Relaxed structures: Fm-3m Al(100) on R-3m CuCrO2(1-102)

9 cells of Al(100) on 4 of CuCrO2(1-102), with [01-1] along [13-41]; the film is strained by −0.1% and −0.5% in the plane and +0.4% along its normal. The learned potential PET-MAD placed the film on the substrate, for up to three pairs of terminations. DFT then relaxed up to 6 Å on each side of the interface, with the rest of the substrate held and the rest of the film rigid, and the same atoms of each slab alone.

The interface (Al54Cr32Cu32O64), relaxed in r2SCAN+rVV10:
182
Lattice="5.9385 5.962 0 -5.9385 5.962 0 0 0 44.8" pbc="T T F"
O -2.967 3.904 7.2
O 0.002 3.904 7.2
O 2.971 3.904 7.2
O 0.002 9.866 7.2
Cr -1.483 2.896 7.789
Cr 1.486 2.896 7.789
Cu -2.968 5.671 7.77
Cu 0.001 5.671 7.77
Cu 2.971 5.671 7.77
Cr -1.483 8.858 7.789
Cr 1.486 8.858 7.789
Cu 0.001 11.633 7.77
O -0.001 1.534 8.164
O -2.97 7.496 8.164
O -0.001 7.496 8.164
O 2.968 7.496 8.164
O -1.484 3.154 9.706
O 1.485 3.154 9.706
O -1.484 9.116 9.706
O 1.485 9.116 9.706
Cr -0.001 1.928 10.147
Cr -2.97 7.89 10.147
Cr -0.001 7.89 10.147
Cr 2.968 7.89 10.147
Cu -4.453 4.929 10.199
Cu -1.483 4.929 10.199
Cu 1.486 4.929 10.199
Cu 4.455 4.929 10.199
O -4.455 6.702 10.68
O -1.486 6.702 10.68
O 1.484 6.702 10.68
O 4.453 6.702 10.68
O 0 2.414 12.091
O -2.969 8.376 12.091
O 0 8.376 12.091
O 2.969 8.376 12.091
Cu -2.969 4.18 12.606
Cu 0 4.18 12.606
Cu 2.969 4.18 12.606
Cr -4.454 7.161 12.606
Cr -1.485 7.161 12.606
Cr 1.485 7.161 12.606
Cr 4.454 7.161 12.606
Cu 0 10.142 12.606
O -2.969 5.946 13.12
O 0 5.946 13.12
O 2.969 5.946 13.12
O 0 11.908 13.12
O -1.485 1.718 14.523
O 1.485 1.718 14.523
O -1.485 7.68 14.523
O 1.485 7.679 14.523
Cr 0 0.502 15.037
Cu -1.485 3.484 15.037
Cu 1.485 3.483 15.037
Cr -2.969 6.465 15.037
Cr 0 6.465 15.037
Cr 2.969 6.465 15.037
Cu -1.485 9.445 15.037
Cu 1.485 9.445 15.037
O -4.454 5.25 15.552
O -1.485 5.25 15.552
O 1.485 5.25 15.552
O 4.454 5.25 15.552
O 0 1.021 16.954
O -2.969 6.983 16.954
O 0 6.983 16.954
O 2.969 6.983 16.954
Cu 0 2.787 17.469
Cr -4.454 5.768 17.469
Cr -1.485 5.768 17.469
Cr 1.485 5.768 17.469
Cr 4.454 5.768 17.469
Cu -2.969 8.749 17.469
Cu 0 8.749 17.469
Cu 2.969 8.749 17.469
O -2.969 4.553 17.984
O 0 4.553 17.984
O 2.969 4.553 17.984
O 0 10.515 17.984
O -4.454 6.286 19.386
O -1.485 6.286 19.386
O 1.485 6.286 19.386
O 4.454 6.286 19.386
Cu -1.485 2.09 19.901
Cu 1.485 2.09 19.901
Cr -2.969 5.071 19.901
Cr 0 5.071 19.901
Cr 2.969 5.071 19.901
Cu -1.485 8.052 19.901
Cu 1.485 8.052 19.901
Cr 0 11.033 19.901
O -1.485 3.856 20.385
O 1.484 3.86 20.415
O -1.485 9.82 20.407
O 1.485 9.822 20.416
O -2.953 5.571 21.822
O -0.016 5.571 21.822
O 2.96 5.585 21.808
O 0.009 11.547 21.808
Cu 0.015 1.403 22.22
Cu 2.954 7.365 22.22
Cr -1.485 4.299 22.31
Cr 1.475 4.374 22.345
Cu -2.943 7.361 22.259
Cu -0.026 7.362 22.259
Cr 1.494 10.336 22.346
Cr -1.484 10.352 22.32
O -2.987 3.119 22.831
O 0.018 3.119 22.83
O 2.964 3.157 22.821
O 0.006 9.119 22.823
O -1.485 4.756 24.207
O 4.454 4.913 24.209
O -4.436 4.869 24.266
O 1.467 4.87 24.263
Cu -1.484 6.595 24.326
Cr 2.994 3.696 24.726
Cr -0.025 9.659 24.728
Cr -2.991 3.595 24.805
Cr 0.022 3.595 24.802
O -1.485 8.306 25.107
O -1.484 2.38 25.371
O 1.581 2.473 25.365
O 1.388 8.437 25.371
Cu -3.946 6.299 25.564
Cu 0.986 6.301 25.56
Cu 4.455 6.066 25.798
Al -1.492 7.29 26.703
Al 1.951 2.502 27.131
Al 1.009 8.454 27.136
Al -1.48 2.371 27.159
Al -3.044 4.805 27.319
Al 0.073 4.815 27.314
Al -1.483 10.095 27.401
Al -5.543 6.149 27.453
Al 2.577 6.147 27.454
Al 0.408 2.319 29.293
Al 2.411 4.244 29.319
Al -1.478 8.255 29.323
Al 2.57 8.282 29.29
Al 0.567 10.209 29.317
Al -1.479 4.35 29.414
Al 4.457 6.235 29.396
Al -3.458 6.385 29.375
Al 0.5 6.381 29.379
Al -1.48 2.312 31.281
Al -3.458 4.299 31.28
Al 0.499 4.299 31.281
Al -5.424 6.288 31.274
Al -1.48 6.308 31.305
Al 2.465 6.288 31.275
Al -3.465 8.29 31.277
Al 0.506 8.29 31.276
Al -1.48 10.241 31.261
Al 0.499 2.317 33.273
Al -1.48 4.304 33.273
Al 2.479 4.304 33.273
Al -3.46 6.291 33.273
Al 0.5 6.291 33.273
Al 4.458 6.291 33.273
Al -1.48 8.279 33.273
Al 2.479 8.279 33.273
Al 0.499 10.266 33.273
Al -1.48 2.316 35.291
Al -3.46 4.303 35.291
Al 0.499 4.303 35.291
Al -5.439 6.29 35.291
Al -1.48 6.29 35.291
Al 2.479 6.29 35.291
Al -3.46 8.278 35.291
Al 0.499 8.278 35.291
Al -1.48 10.265 35.291
Al 0.5 2.315 37.324
Al -1.479 4.302 37.324
Al 2.48 4.302 37.324
Al -3.458 6.289 37.324
Al 0.5 6.289 37.324
Al 4.46 6.289 37.324
Al -1.479 8.277 37.324
Al 2.48 8.277 37.324
Al 0.501 10.264 37.324

The strained slab of Fm-3m Al(100) alone (Al54), relaxed in r2SCAN+rVV10:
54
Lattice="5.9385 5.962 0 -5.9385 5.962 0 0 0 24" pbc="T T F"
Al -1.48 2.287 7.121
Al -3.46 4.274 7.121
Al 0.499 4.274 7.121
Al -5.439 6.261 7.121
Al -1.48 6.261 7.121
Al 2.479 6.261 7.121
Al -3.46 8.249 7.121
Al 0.499 8.249 7.121
Al -1.48 10.236 7.121
Al 0.499 2.287 9.072
Al -1.48 4.274 9.072
Al 2.479 4.274 9.072
Al -3.46 6.262 9.072
Al 0.499 6.261 9.072
Al 4.458 6.261 9.072
Al -1.48 8.249 9.072
Al 2.479 8.249 9.072
Al 0.499 10.236 9.072
Al -1.48 2.287 10.983
Al -3.46 4.274 10.983
Al 0.499 4.274 10.983
Al -5.439 6.262 10.983
Al -1.48 6.261 10.983
Al 2.479 6.261 10.983
Al -3.46 8.249 10.983
Al 0.499 8.249 10.983
Al -1.48 10.236 10.983
Al 0.499 2.287 13.012
Al -1.481 4.274 13.012
Al 2.478 4.274 13.012
Al -3.46 6.262 13.012
Al 0.499 6.262 13.012
Al 4.458 6.262 13.012
Al -1.481 8.249 13.012
Al 2.478 8.249 13.012
Al 0.499 10.236 13.012
Al -1.481 2.286 15.029
Al -3.461 4.273 15.029
Al 0.498 4.273 15.029
Al -5.44 6.261 15.029
Al -1.481 6.261 15.029
Al 2.478 6.261 15.029
Al -3.461 8.248 15.029
Al 0.498 8.248 15.029
Al -1.481 10.235 15.029
Al 0.5 2.285 17.063
Al -1.48 4.272 17.063
Al 2.479 4.272 17.063
Al -3.459 6.26 17.063
Al 0.5 6.26 17.063
Al 4.459 6.26 17.063
Al -1.48 8.247 17.063
Al 2.479 8.247 17.063
Al 0.5 10.234 17.063
